Relaxed surfaces of CsBaBi2Nb3O12 (R32)

Miller indices refer to the conventional cell with roughly a = 7.6 Å, c = 21.2 Å. A slab's termination, or an adsorbate's site, needn't be the most stable one. Unless it was free, the lattice is the bulk crystal's, which may come from another functional.

A (0001) slab (4 Ba, 8 Bi, 4 Cs, 12 Nb and 48 O atoms), relaxed in r2SCAN:
76
Lattice="7.5796 0 0 0 13.1282 0 0 0 30.3535" pbc="T T F"
Cs 0.009 0.02 8.65
Bi 7.555 4.455 8.807
Bi 3.81 10.856 8.786
O 0.096 2.649 9.793
O 2.224 11.702 9.776
O 5.275 11.885 9.786
O 5.974 5.162 9.872
O 1.443 5.394 9.859
O 3.933 9.141 9.855
O 1.444 0.783 11.36
O 6.185 0.845 11.374
O 7.561 11.481 11.388
Ba 3.794 2.205 11.513
O 3.76 4.894 11.484
O 2.343 7.414 11.494
O 5.243 7.391 11.51
Ba 7.576 8.732 11.512
Nb 1.977 12.135 11.741
Nb 7.455 2.21 11.751
Nb 1.966 5.363 11.759
Nb 5.732 5.598 11.781
Nb 3.653 8.723 11.771
Nb 5.754 11.916 11.758
O 1.448 3.549 12.034
O 2.37 10.102 12.03
O 3.783 12.613 12.016
O 6.147 3.507 12.075
O 7.54 6.02 12.088
O 5.243 10.144 12.067
O 0.132 1.727 13.65
O 1.471 12.177 13.64
O 5.225 5.582 13.707
O 2.21 5.774 13.689
O 3.876 8.316 13.696
O 6.034 12.364 13.654
Bi 0.021 13.126 14.727
Bi 3.767 6.563 14.755
Cs 0 4.38 15.169
Cs 3.79 10.937 15.185
Bi 3.81 2.191 15.627
Bi 7.557 8.753 15.598
O 1.435 9.734 16.647
O 3.921 0.461 16.704
O 2.245 2.953 16.699
O 5.261 3.139 16.714
O 0.086 7 16.658
O 6 9.542 16.665
O 7.572 2.704 18.337
O 1.453 5.172 18.287
O 6.16 5.215 18.323
O 3.751 9.296 18.266
O 2.357 11.809 18.278
O 5.238 11.767 18.319
Nb 5.766 3.182 18.612
Nb 1.964 3.401 18.595
Nb 7.443 6.594 18.583
Nb 1.942 9.718 18.572
Nb 5.756 9.954 18.595
Nb 3.665 13.106 18.602
Ba 3.786 6.585 18.842
O 1.453 7.925 18.843
Ba 0.005 13.111 18.841
O 6.132 7.902 18.86
O 7.55 10.423 18.869
O 2.395 1.343 18.979
O 5.234 1.405 18.994
O 3.772 3.835 18.965
O 0.143 6.175 20.499
O 5.233 9.922 20.494
O 2.184 10.154 20.481
O 1.485 3.431 20.567
O 6.014 3.614 20.577
O 3.886 12.667 20.56
Bi 3.765 10.861 21.547
Bi 0.02 4.46 21.567
Cs 3.799 2.168 21.704

A (11-20) slab (3 Ba, 6 Bi, 3 Cs, 9 Nb and 36 O atoms), relaxed in r2SCAN with the first 23 atoms held:
57
Lattice="8.2441 0 0 1.2754 11.126 0 0 0 27.7586" pbc="T T F"
O 3.125 1.005 11.98
O 4.073 3.702 11.989
O 5.446 7.424 11.989
O 6.395 10.121 11.98
Nb 2.44 2.685 12.493
Nb 7.079 8.441 12.493
O 0.579 2.031 12.748
O 8.94 9.095 12.748
O 1.612 4.595 12.899
O 7.908 6.531 12.899
Nb 0.638 5.563 14.19
Ba 4.122 0 14.322
Bi 7.523 2.13 14.322
O 2.943 2.47 14.297
Cs 4.76 5.563 14.322
O 6.577 8.656 14.297
Bi 1.996 8.996 14.322
O 7.484 4.17 14.438
O 2.036 6.956 14.438
O 0.686 1.861 15.779
O 1.635 4.558 15.77
O 7.885 6.568 15.77
O 8.833 9.265 15.779
O 1.657 3.242 7.591
O 7.863 7.884 7.591
Nb 2.665 2.767 8.91
Nb 6.854 8.359 8.91
O 4.288 3.78 9.01
O 5.231 7.346 9.01
O 3.023 0.897 9.139
O 6.496 10.229 9.139
Cs 0 0 10.484
Nb 4.122 0 10.475
O 1.714 3.187 10.466
O 7.805 7.939 10.466
O 5.451 1.451 10.562
Bi 5.56 3.498 10.625
Bi 3.959 7.628 10.625
O 4.068 9.675 10.562
Ba 0.638 5.563 10.726
Nb 2.324 2.88 16.408
Nb 7.196 8.246 16.408
O 3.006 0.887 16.602
O 6.513 10.239 16.602
O 4.182 3.46 16.658
O 5.338 7.666 16.658
Nb 4.122 0 17.876
Ba 0.638 5.563 18.024
O 1.84 3.135 18.136
O 7.679 7.991 18.136
Cs 0 0 18.202
O 6.126 5.277 18.526
O 3.393 5.849 18.526
Bi 4.437 3.953 18.686
Bi 5.082 7.173 18.686
O 5.098 1.175 18.837
O 4.421 9.951 18.837

A (01-12) slab (2 Ba, 4 Bi, 2 Cs, 6 Nb and 24 O atoms), relaxed in r2SCAN with the first 16 atoms held:
38
Lattice="7.5796 0 0 0 8.2441 0 0 0 27.8938" pbc="T T F"
Bi 0 4.039 11.713
O 7.554 7.703 12.053
Nb 5.751 7.2 12.268
Nb 1.961 7.079 12.461
O 3.765 6.577 12.676
Bi 3.79 1.996 13.016
O 2.216 0.696 13.115
O 5.247 0.589 13.285
O 0.116 4 13.753
O 1.448 6.395 14.141
O 6.157 6.372 14.178
Cs 0 1.275 15.146
Ba 3.79 5.397 15.146
Nb 7.448 5.397 15.146
O 6.157 4.423 16.114
O 1.448 4.4 16.151
O 4.637 0.75 8.328
O 1.983 1.779 9.014
Ba 7.476 0.396 9.557
Cs 3.738 5.051 9.635
Nb 3.47 0.915 9.679
O 2.357 7.746 10.449
O 5.158 7.887 10.671
O 4.06 2.251 10.978
O 1.48 5.414 11.467
O 6.012 5.344 11.558
O 0.14 6.744 16.594
O 5.142 1.989 17.018
O 3.736 4.358 17.573
Nb 1.936 3.921 17.879
Nb 5.776 3.696 18.041
O 7.552 3.251 18.146
O 2.338 2.069 18.296
Bi 4.159 1.144 18.611
Bi 7.574 6.8 18.645
O 5.989 5.499 18.723
O 1.486 5.387 19.001
O 5.034 2.772 19.566

A (11-23) slab (4 Ba, 8 Bi, 4 Cs, 12 Nb and 48 O atoms), relaxed in r2SCAN with the first 28 atoms held:
76
Lattice="8.2441 0 0 3.4843 12.6574 0 0 0 29.0488" pbc="T T F"
Cs 4.76 0.959 12.167
Nb 0.638 1.077 12.225
Nb 2.319 7.186 12.225
Bi 7.523 9.276 12.415
O 11.369 11.874 12.434
O 4.18 6.669 12.7
O 2.943 9.15 12.731
O 8.823 10.733 13.018
O 2.036 0.243 13.367
O 7.908 1.811 13.662
Nb 10.684 10.675 13.717
Ba 8.882 4.363 13.833
O 9.879 6.909 13.959
O 7.484 8.275 14.196
O 5.446 2.237 14.864
O 4.073 10.681 14.853
O 10.061 12.28 14.957
O 9.856 9.471 15.254
Bi 5.481 12.108 15.251
Cs 4.76 7.767 15.499
Nb 7.079 1.337 15.556
Nb 8.882 7.886 15.556
Bi 4.039 3.427 15.746
O 7.885 6.025 15.765
O 0.696 0.82 16.031
O 7.703 3.3 16.062
O 5.339 4.884 16.349
O 2.036 7.051 16.699
Bi 9.04 12.145 7.534
O 4.934 7.247 7.868
O 3.693 0.084 7.983
O 0.433 1.359 8.073
O 4.733 11.359 8.247
Nb 1.877 0.287 8.769
Cs 8.454 6.884 8.872
O 3.178 5.043 9.006
O 9.387 10.976 9.042
Bi 7.425 2.661 9.117
Nb 4.315 6.516 9.325
O 2.792 2.218 9.437
O 8.858 4.027 9.635
Nb 2.444 3.732 10.342
O 5.875 6.003 10.349
O 3.244 7.733 10.26
Ba 3.36 10.386 10.283
O 1.573 0.041 10.576
O 7.498 1.56 10.829
O 4.144 3.873 11.395
O 8.963 8.083 11.495
O 1.886 5.493 11.572
O 1.628 2.689 11.892
Bi 5.471 5.174 12.236
Nb 7.27 4.82 17.102
O 7.96 8.59 17.05
O 6.39 1.086 17.29
Ba 9.436 11.082 17.255
O 3.733 2.411 17.53
O 6.663 11.828 17.524
O 8.781 4.73 18.221
O 6.698 6.495 18.293
Bi 2.238 6.107 18.537
O 6.361 3.475 18.582
Nb 5.052 2.078 18.839
O 5.78 9.462 18.795
Cs 0.983 1.779 18.859
Nb 7.444 8.136 18.995
Nb 6.904 11.432 19.273
O 9.118 7.407 19.425
O 8.209 9.999 19.443
O 4.804 0.24 19.454
O 3.871 7.191 19.791
O 4.35 2.953 20.239
Ba 5.605 5.295 20.318
O 5.509 11.76 20.349
Bi 4.726 8.923 20.51
O 6.541 7.801 20.73

A (10-11) slab (2 Ba, 4 Bi, 2 Cs, 6 Nb and 24 O atoms), relaxed in r2SCAN with the first 13 atoms held:
38
Lattice="7.5796 0 0 -3.7898 7.3214 0 0 0 29.0785" pbc="T T F"
Nb 1.961 3.627 12.583
Cs 0 0 12.692
Nb -1.829 3.695 12.801
O -0.025 3.532 13.322
O 5.247 1.86 13.38
O 2.216 1.92 13.572
O -2.342 4.526 14.412
O 2.367 4.539 14.454
Bi 3.79 1.15 14.624
O 3.906 6.609 15.667
Ba 0 4.642 15.824
Nb 3.658 4.642 15.824
O 3.906 2.674 15.98
O 0.037 2.347 8.377
O 4.914 3.616 8.459
Ba 2.389 3.502 8.841
Nb -1.076 3.397 9.313
O 0.061 5.006 9.36
Bi 0.003 6.408 10.919
O 6.097 2.742 11.019
O 1.528 2.805 11.025
O -1.536 5.432 11.846
O 1.469 5.517 12.012
O 3.779 3.913 12.232
Bi 0.003 0.956 16.816
O 2.34 4.81 17.242
O -2.316 4.687 17.343
O 5.991 0.299 17.938
O -0.058 6.006 18.126
O 1.504 0.379 18.151
Nb -1.854 5.895 18.66
Nb 1.999 5.923 18.897
Cs 3.8 2.281 19.047
O 3.764 5.795 19.37
O 1.381 4.172 19.786
O -1.434 5.208 20.412
O 1.197 6.737 20.523
Bi 0.392 5.02 21.363

A (21-31) slab (5 Ba, 10 Bi, 5 Cs, 15 Nb and 60 O atoms), relaxed in r2SCAN with the first 38 atoms held:
95
Lattice="8.2441 0 0 -2.2089 17.1139 0 0 0 28.597" pbc="T T F"
O 5.446 7.562 12.032
O 5.52 1.384 12.06
Nb 1.913 17.085 12.127
Cs 0 0 12.255
Nb 7.079 8.666 12.298
O 0.696 9.36 12.403
O 0.515 15.781 12.677
O 4.073 3.933 12.856
O 4.218 14.092 12.916
Bi 0.555 13.766 13.016
O -0.336 6.893 13.118
O 3.125 1.301 13.445
O 1.612 5.005 13.546
Ba 5.397 11.689 13.487
Nb 2.44 3.052 13.573
O 2.91 16.454 13.89
O 0.579 2.472 13.967
O 6.577 9.275 14.01
Bi 1.996 9.612 13.959
O 2.036 7.648 14.524
O 1.962 13.826 14.496
Nb 0.638 6.235 14.591
Cs 4.76 6.264 14.719
Nb 3.595 14.93 14.762
O 5.456 15.624 14.867
O 7.484 4.931 15.141
O 0.589 10.197 15.32
O 2.943 3.242 15.38
Bi 7.523 2.917 15.479
O 4.423 13.157 15.581
O -0.36 7.565 15.909
Ba 4.122 0.839 15.951
Nb -1.044 9.316 16.037
O 6.372 11.269 16.01
O 1.635 5.604 16.354
O 5.339 8.736 16.431
Bi -1.488 15.876 16.423
O 3.092 15.539 16.474
O -0.253 7.137 7.681
O 4.27 11.587 8.266
Bi 4.99 13.65 8.295
O 2.229 1.148 8.486
O 6.534 9.668 8.585
Nb 6.932 7.832 8.859
Ba 1.162 15.949 9.02
O 1.488 3.875 9.144
O 5.342 6.791 9.127
O 3.028 13.962 9.068
O 6.551 12.362 9.321
Cs 1.352 11.012 9.487
Nb 5.383 10.907 9.613
Nb 2.449 2.466 9.736
O 4.269 3.085 9.84
O 4.063 9.392 10.034
O 5.264 14.618 10.218
O -0.413 7.744 10.511
Bi 3.991 7.443 10.563
O 3.031 0.615 10.809
Ba 0.689 5.292 11.031
O 4.345 12.085 11.013
Nb 3.701 13.906 11.083
O 2.842 15.846 11.073
O 6.413 10.174 11.398
O 1.785 13.333 11.448
Bi 5.481 3.341 11.471
O 1.805 2.901 11.616
O 0.622 3.039 17.036
O -1.442 13.942 16.966
Nb 2.325 4.041 17.129
Nb 5.387 12.504 17.083
Cs 1.278 12.649 17.298
O 4.114 4.73 17.552
Bi 3.75 9.16 17.74
O 4.063 11.308 17.704
O -0.486 9.407 17.926
O 5.395 16.512 17.861
O 2.948 2.151 18.027
O 5.401 0.802 18.321
Ba 0.464 6.884 18.325
O 4.341 13.944 18.318
Nb 3.76 15.636 18.406
O 1.701 15.418 18.732
O 2.888 7.279 18.801
O 6.504 11.969 18.823
O 1.872 4.613 19.013
O 5.11 9.136 19.349
Nb 4.174 1.7 19.358
Nb 6.684 10.209 19.352
Bi 3.761 5.526 19.471
Cs -0.061 1.769 19.653
O 4.912 3.156 20.089
O 3.722 15.983 20.342
O 3.372 0.55 20.672
O -0.668 10 20.831
Bi 1.709 15.643 20.765

A (02-21) slab (4 Ba, 8 Bi, 4 Cs, 12 Nb and 48 O atoms), relaxed in r2SCAN with the first 33 atoms held:
76
Lattice="7.5796 0 0 -3.7898 14.1438 0 0 0 29.9599" pbc="T T F"
O 3.906 0.941 12.628
Bi 3.79 12.953 12.738
O -0.025 10.241 12.85
O 1.457 7.927 13.178
Nb -1.829 9.864 13.246
O 2.216 11.797 13.34
Ba 0 2.774 13.359
Nb 3.658 2.774 13.359
O -1.573 7.896 13.377
Nb 1.961 9.829 13.471
O -2.333 11.766 13.539
O 3.765 9.451 13.867
Bi 0 6.739 13.98
O 3.906 4.607 14.09
O 2.367 2.26 14.632
O 5.238 2.253 14.675
Cs 0 13.128 14.98
O -1.423 9.853 15.328
O 1.448 9.86 15.285
O 0.116 7.505 15.87
Bi 3.79 5.374 15.98
O -0.025 2.662 16.093
O 1.457 0.347 16.421
Nb 5.751 2.284 16.489
O 6.006 0.316 16.62
O 2.216 4.217 16.583
Nb -0.132 9.339 16.601
Ba 3.79 9.339 16.601
Nb 1.961 2.249 16.714
O 5.247 4.186 16.782
O 3.765 1.872 17.109
Bi 3.79 13.303 17.222
O 0.116 11.172 17.332
Bi 0.384 4.742 8.127
O 1.196 2.843 8.214
Cs 3.797 14.035 8.364
O 6.146 4.184 8.934
O 4.576 9.942 8.872
O 1.977 11.218 9.223
O 3.757 3.275 9.674
O 5.279 1.02 9.926
O 1.355 4.898 9.929
Nb 1.998 2.966 10.05
Nb 3.487 10.616 10.124
O 2.203 1.009 10.151
Ba -0.035 9.962 10.232
Nb 5.708 2.868 10.267
O -0.071 2.526 10.7
O 4.101 12.361 10.776
Bi -0.011 14.044 10.878
O 2.372 9.6 11.347
O -2.396 9.861 11.484
Cs 3.707 6.667 11.654
O 2.327 3.23 12.019
O 5.255 3.382 11.982
O -1.445 8.803 17.831
O 1.476 8.714 17.873
O 1.373 2.279 18.425
Cs -0.071 5.455 18.444
O 6.167 2.456 18.521
O 3.733 9.336 19.207
Bi -0.019 12.02 19.224
O -3.594 13.942 19.153
O 5.116 6.946 19.723
Nb 1.928 9.043 19.658
Ba 3.633 2.132 19.829
O -1.582 10.831 19.779
Nb -0.341 1.524 19.876
Nb -1.816 8.921 19.912
O -0.037 8.533 20.145
O 1.464 10.836 20.055
O 2.35 7.584 20.843
O 5.731 1.186 20.852
O 0.889 2.252 20.968
Bi 4.162 6.886 21.547
O 5.047 8.758 21.691
